Relaxed structures from a DFT study of the aqueous equilibrium C7H7N2⁺ ⇌ C7H6N2 + H⁺; ligand, in any protonation state: benzimidazole

They can include metastable forms and fragments. Learned potentials proposed many of the starting structures.

A dissolved species (7 C, 7 H and 2 N atoms, charge +1, singlet), relaxed in B3LYP-D4 in a continuum of water:
16
pbc="F F F"
C -0.406 0.119 -0.637
C -0.602 1.497 -0.512
C -0.047 2.102 0.612
C 0.675 1.362 1.577
C 0.87 -0.011 1.453
C 0.314 -0.618 0.323
N 0.309 -1.935 -0.122
C -0.364 -2.01 -1.271
N -0.804 -0.797 -1.604
H -1.161 2.062 -1.26
H -0.172 3.178 0.755
H 1.09 1.883 2.442
H 1.425 -0.588 2.193
H -0.527 -2.92 -1.846
H 0.746 -2.732 0.342
H -1.347 -0.592 -2.444

A dissolved species with 12 outer waters (7 C, 31 H, 2 N and 12 O atoms, charge +1, singlet), relaxed in B3LYP-D4 in a continuum of water:
52
pbc="F F F"
C -1.963 3.136 0.128
C -2.727 4.305 0.057
C -3.435 4.656 1.204
C -3.385 3.871 2.379
C -2.624 2.707 2.451
C -1.912 2.354 1.3
N -1.072 1.285 1.019
C -0.64 1.404 -0.237
N -1.151 2.499 -0.801
H -2.762 4.907 -0.852
H -4.047 5.561 1.197
H -3.959 4.188 3.253
H -2.582 2.098 3.354
H 0.038 0.709 -0.731
H -0.813 0.503 1.666
H -0.972 2.802 -1.791
O 1.875 -1.906 -0.765
H 0.963 -2.116 -0.45
H 2.115 -2.588 -1.441
O -2.075 -4.178 1.788
H -1.543 -3.613 1.179
H -1.577 -5.006 1.866
O -0.736 3.167 -3.433
H -0.039 3.823 -3.586
H -0.373 2.312 -3.784
O 2.784 -3.538 -2.778
H 3.118 -2.79 -3.333
H 2.097 -3.963 -3.313
O 2.233 -0.89 3.438
H 2.563 -0.012 3.681
H 2.788 -1.17 2.664
O -0.631 -2.315 0.292
H -0.503 -1.743 1.096
H -1.276 -1.839 -0.256
O -2.002 -2.489 3.971
H -2.045 -3.184 3.268
H -1.599 -2.926 4.736
O 3.669 -1.687 1.265
H 4.085 -2.552 1.4
H 3.026 -1.82 0.521
O 0.237 0.751 -4.221
H -0.454 0.078 -4.128
H 0.9 0.539 -3.518
O 2.167 0.253 -2.347
H 2.497 1.01 -1.841
H 2.009 -0.475 -1.687
O 3.723 -1.278 -4.047
H 3.221 -0.626 -3.503
H 3.418 -1.135 -4.956
O -0.33 -0.847 2.55
H -0.896 -1.374 3.167
H 0.594 -0.858 2.91

A dissolved species with 12 outer waters (7 C, 31 H, 2 N and 12 O atoms, charge +1, singlet), relaxed in B3LYP-D4 in a continuum of water:
52
pbc="F F F"
C -0.775 2.088 1.611
C -0.963 3.46 1.808
C -0.999 3.901 3.129
C -0.855 3.008 4.215
C -0.669 1.641 4.021
C -0.631 1.197 2.696
N -0.463 -0.064 2.142
C -0.492 0.048 0.813
N -0.684 1.318 0.461
H -1.074 4.144 0.965
H -1.143 4.965 3.332
H -0.89 3.402 5.233
H -0.557 0.948 4.856
H -0.361 -0.778 0.118
H -0.292 -0.962 2.644
H -0.723 1.644 -0.537
O 2.797 -2.159 -5.12
H 3.599 -2.609 -4.811
H 3.124 -1.448 -5.693
O 2.135 -2.238 1.235
H 2.276 -1.271 1.158
H 1.493 -2.357 1.968
O -0.63 1.905 -2.192
H -1.009 1.092 -2.607
H -1.111 2.682 -2.563
O -1.846 -4.083 2.04
H -2.704 -3.996 2.483
H -1.971 -3.674 1.145
O -1.388 -0.544 -3.191
H -1.845 -1.074 -2.52
H -0.457 -0.883 -3.19
O 1.235 -1.267 -3.01
H 1.81 -1.551 -3.757
H 1.626 -0.435 -2.642
O 0.101 -2.573 3.144
H 0.22 -2.784 4.082
H -0.623 -3.169 2.809
O -2 -2.961 -0.45
H -2.294 -2.041 -0.378
H -1.027 -2.91 -0.661
O 2.041 1.104 -1.915
H 2.196 0.953 -0.958
H 1.154 1.52 -1.982
O 0.641 -2.997 -0.967
H 0.903 -2.395 -1.704
H 1.187 -2.718 -0.193
O 2.662 0.525 0.796
H 2.253 1.137 1.429
H 3.616 0.665 0.906
O -1.92 4.158 -3.119
H -2.884 4.11 -3.012
H -1.791 4.325 -4.066

A dissolved species with 12 outer waters (7 C, 31 H, 2 N and 12 O atoms, charge +1, singlet), relaxed in B3LYP-D4 in a continuum of water:
52
pbc="F F F"
C -1.207 2.07 1.088
C -1.205 3.449 1.322
C -0.716 3.871 2.556
C -0.245 2.953 3.523
C -0.246 1.579 3.291
C -0.736 1.154 2.053
N -0.874 -0.107 1.489
C -1.381 0.028 0.265
N -1.603 1.313 -0.006
H -1.569 4.152 0.572
H -0.694 4.938 2.784
H 0.129 3.332 4.476
H 0.118 0.867 4.033
H -1.573 -0.791 -0.425
H -0.539 -1.022 1.865
H -1.917 1.653 -0.944
O -3.074 3.966 -4.028
H -3.711 4.478 -3.504
H -3.566 3.71 -4.824
O 0.165 -2.589 1.954
H 1.091 -2.745 2.265
H -0.352 -3.403 2.16
O 3.744 -2.577 -0.051
H 4.347 -3.202 -0.482
H 4.124 -1.672 -0.206
O 0.499 1.04 -3.167
H 0.974 1.092 -2.309
H 0.269 0.081 -3.229
O 1.101 -1.949 -0.603
H 2.019 -2.299 -0.537
H 0.669 -2.242 0.231
O -2.922 -0.838 -2.791
H -2.735 0.131 -2.748
H -3.385 -1.041 -1.964
O -0.249 -1.639 -3.031
H 0.161 -1.822 -2.156
H -1.201 -1.461 -2.855
O -1.305 -4.862 2.518
H -1.652 -5.287 1.717
H -2.093 -4.671 3.051
O 4.483 0.004 -0.481
H 3.564 0.368 -0.526
H 4.888 0.431 0.289
O 2.817 -2.98 2.522
H 3.227 -2.321 3.102
H 3.226 -2.834 1.635
O -2.082 1.785 -2.649
H -2.43 2.561 -3.147
H -1.139 1.647 -2.923
O 1.821 0.706 -0.686
H 1.478 -0.216 -0.566
H 1.49 1.209 0.073
